Relaxed structures: Pa-3 RuTe2(100) on P63/mmc BaAgP(10-10)

2 cells of RuTe2(100) on 2 of BaAgP(10-10), with [01-1] along [0001]; the film is strained by −1.2% and −2.3% in the plane and +1.0% along its normal. The learned potential PET-MAD placed the film on the substrate, for up to three pairs of terminations. DFT then relaxed up to 6 Å on each side of the interface, with the rest of the substrate held and the rest of the film rigid, and the same atoms of each slab alone.

The interface (24 Ag, 24 Ba, 24 P, 28 Ru and 56 Te atoms), relaxed in r2SCAN+rVV10:
156
Lattice="0 8.8647 0 -8.9675 0 0 0 0 60.48" pbc="T T F"
Ag -6.724 6.646 7.124
Ag -2.241 6.646 7.124
P -8.966 6.645 8.089
P -4.482 6.645 8.089
Ba -6.721 0.033 9.404
Ba -2.237 0.033 9.404
Ba -6.726 4.402 9.406
Ba -2.243 4.402 9.406
P -4.483 2.22 10.63
P 0 2.22 10.63
Ag -4.485 6.648 10.663
Ag -0.002 6.648 10.663
P -6.727 6.653 11.933
P -2.243 6.653 11.933
Ag -6.721 2.215 11.981
Ag -2.237 2.215 11.981
Ba -4.484 0 13.259
Ba 0 0 13.259
Ba -4.484 4.432 13.259
Ba 0 4.432 13.259
P -6.726 2.216 14.554
P -2.242 2.216 14.554
Ag -6.726 6.649 14.554
Ag -2.242 6.649 14.554
Ag -4.484 2.216 15.848
Ag 0 2.216 15.848
P -4.484 6.649 15.848
P 0 6.649 15.848
Ba -6.726 0 17.142
Ba -2.242 0 17.142
Ba -6.726 4.432 17.142
Ba -2.242 4.432 17.142
P -4.484 2.216 18.436
P 0 2.216 18.436
Ag -4.484 6.649 18.436
Ag 0 6.649 18.436
Ag -6.726 2.216 19.731
Ag -2.242 2.216 19.731
P -6.726 6.649 19.731
P -2.242 6.649 19.731
Ba -4.484 0 21.025
Ba 0 0 21.025
Ba -4.484 4.432 21.025
Ba 0 4.432 21.025
P -6.726 2.216 22.32
P -2.242 2.216 22.32
Ag -6.726 6.649 22.32
Ag -2.242 6.649 22.32
Ag -4.484 2.216 23.614
Ag 0 2.216 23.614
P -4.484 6.649 23.614
P 0 6.649 23.614
Ba -6.726 0 24.908
Ba -2.242 0 24.908
Ba -6.726 4.432 24.908
Ba -2.242 4.432 24.908
P -4.467 2.213 26.242
P -0.005 2.201 26.222
Ag -8.954 6.661 26.169
Ag -4.483 6.661 26.212
Ag -6.737 2.238 27.399
Ag -2.214 2.164 27.483
P -6.705 6.657 27.487
P -2.235 6.669 27.475
Ba -0.036 4.536 28.735
Ba -4.371 4.434 28.801
Ba -8.945 8.718 28.814
Ba -4.444 8.828 28.903
P -6.62 2.256 29.923
P -2.164 2.136 30.084
Ag -8.906 2.222 31.015
Ag -6.69 4.205 31.293
Te -4.788 0.753 32.203
Te -3.629 4.143 32.235
Te -8.006 8.462 32.236
Te -0.289 5.337 32.27
Ru -2.585 1.875 33.021
Ru -7.028 1.832 33.145
Ru -7.025 6.277 33.23
Ru -2.541 6.257 33.217
Te -1.417 8.523 33.821
Te -0.317 2.949 33.869
Te -4.766 7.387 33.933
Te -5.894 4.05 33.998
Te -3.626 1.851 35.435
Te -7.003 0.75 35.48
Te -2.529 5.17 35.498
Te -8.139 6.282 35.51
Ru -4.743 4.075 36.345
Ru -0.277 4.083 36.305
Ru -4.751 8.525 36.323
Ru -0.267 8.523 36.287
Te -1.389 1.869 37.141
Te -2.508 7.433 37.147
Te -6.997 2.985 37.163
Te -5.858 6.305 37.166
Te -4.75 0.777 38.719
Te -3.624 4.088 38.713
Te -0.266 5.21 38.719
Te -8.107 8.52 38.713
Ru -2.508 1.87 39.55
Ru -6.992 6.302 39.55
Ru -6.994 1.866 39.551
Ru -2.511 6.298 39.551
Te -0.268 2.962 40.386
Te -5.88 4.08 40.39
Te -4.751 7.394 40.386
Te -1.396 8.512 40.39
Te -6.995 0.745 41.957
Te -3.635 1.866 41.954
Te -2.511 5.178 41.957
Te -8.119 6.298 41.954
Ru -4.75 4.085 42.791
Ru -0.266 4.087 42.79
Ru -4.75 8.519 42.79
Ru -0.267 8.517 42.791
Te -1.379 1.875 43.629
Te -6.993 2.992 43.626
Te -5.862 6.307 43.629
Te -2.509 7.424 43.626
Te -4.75 0.777 45.199
Te -3.624 4.088 45.192
Te -0.266 5.21 45.199
Te -8.107 8.52 45.192
Ru -6.994 1.866 46.03
Ru -2.508 1.87 46.029
Ru -6.992 6.302 46.029
Ru -2.511 6.298 46.03
Te -0.268 2.962 46.866
Te -5.88 4.08 46.869
Te -4.751 7.394 46.866
Te -1.396 8.512 46.869
Te -6.995 0.745 48.437
Te -3.635 1.866 48.434
Te -2.511 5.178 48.437
Te -8.119 6.298 48.434
Ru -4.755 4.087 49.272
Ru -0.263 4.081 49.272
Ru -4.747 8.513 49.272
Ru -0.272 8.519 49.272
Te -1.35 1.879 50.084
Te -6.985 3.023 50.081
Te -5.834 6.311 50.084
Te -2.501 7.456 50.081
Te -4.728 0.797 51.743
Te -3.605 4.109 51.74
Te -0.244 5.229 51.743
Te -8.089 8.542 51.74
Ru -2.418 1.87 52.356
Ru -6.993 1.957 52.355
Ru -6.901 6.302 52.356
Ru -2.51 6.389 52.355
Te -0.268 2.94 53.372
Te -5.907 4.081 53.383
Te -4.752 7.372 53.372
Te -1.423 8.514 53.383

The strained slab of Pa-3 RuTe2(100) alone (28 Ru and 56 Te atoms), relaxed in r2SCAN+rVV10:
84
Lattice="0 8.8647 0 -8.9675 0 0 0 0 34.56" pbc="T T F"
Te -4.695 0.821 6.734
Te -3.54 4.109 6.722
Te -0.211 5.253 6.734
Te -8.024 8.541 6.722
Ru -6.96 1.811 7.709
Ru -2.532 1.864 7.709
Ru -2.476 6.244 7.709
Ru -7.016 6.296 7.709
Te -0.248 2.953 8.364
Te -5.85 4.066 8.367
Te -4.731 7.385 8.364
Te -1.366 8.499 8.367
Te -6.965 0.736 9.98
Te -3.611 1.855 9.979
Te -2.481 5.168 9.98
Te -8.094 6.288 9.978
Ru -4.71 4.084 10.796
Ru -0.232 4.088 10.798
Ru -4.715 8.52 10.798
Ru -0.226 8.517 10.796
Te -1.343 1.87 11.641
Te -6.958 2.994 11.639
Te -5.827 6.302 11.641
Te -2.474 7.426 11.639
Te -4.713 0.777 13.207
Te -3.587 4.087 13.2
Te -0.229 5.209 13.207
Te -8.07 8.52 13.2
Ru -6.957 1.866 14.038
Ru -2.471 1.869 14.037
Ru -6.955 6.301 14.037
Ru -2.474 6.298 14.038
Te -0.231 2.961 14.873
Te -5.843 4.079 14.877
Te -4.714 7.394 14.873
Te -1.359 8.511 14.877
Te -6.958 0.745 16.444
Te -3.598 1.865 16.441
Te -2.474 5.177 16.444
Te -8.082 6.297 16.441
Ru -4.713 4.084 17.279
Ru -0.229 4.087 17.277
Ru -4.713 8.519 17.277
Ru -0.23 8.517 17.279
Te -1.341 1.875 18.116
Te -6.956 2.992 18.113
Te -5.825 6.307 18.116
Te -2.472 7.424 18.113
Te -4.713 0.777 19.686
Te -3.587 4.087 19.68
Te -0.229 5.209 19.686
Te -8.07 8.52 19.68
Ru -6.957 1.866 20.517
Ru -2.471 1.869 20.516
Ru -6.955 6.301 20.516
Ru -2.474 6.298 20.517
Te -0.231 2.961 21.353
Te -5.843 4.079 21.357
Te -4.714 7.394 21.353
Te -1.359 8.511 21.357
Te -6.958 0.745 22.924
Te -3.598 1.865 22.921
Te -2.474 5.177 22.924
Te -8.082 6.297 22.921
Ru -4.718 4.087 23.759
Ru -0.226 4.08 23.759
Ru -4.71 8.512 23.759
Ru -0.234 8.519 23.759
Te -1.313 1.878 24.571
Te -6.948 3.023 24.569
Te -5.797 6.311 24.571
Te -2.464 7.455 24.569
Te -4.691 0.796 26.23
Te -3.568 4.109 26.227
Te -0.207 5.229 26.23
Te -8.052 8.541 26.227
Ru -2.381 1.869 26.843
Ru -6.956 1.957 26.842
Ru -6.864 6.302 26.843
Ru -2.473 6.389 26.842
Te -0.231 2.939 27.859
Te -5.87 4.081 27.87
Te -4.715 7.372 27.859
Te -1.386 8.513 27.87
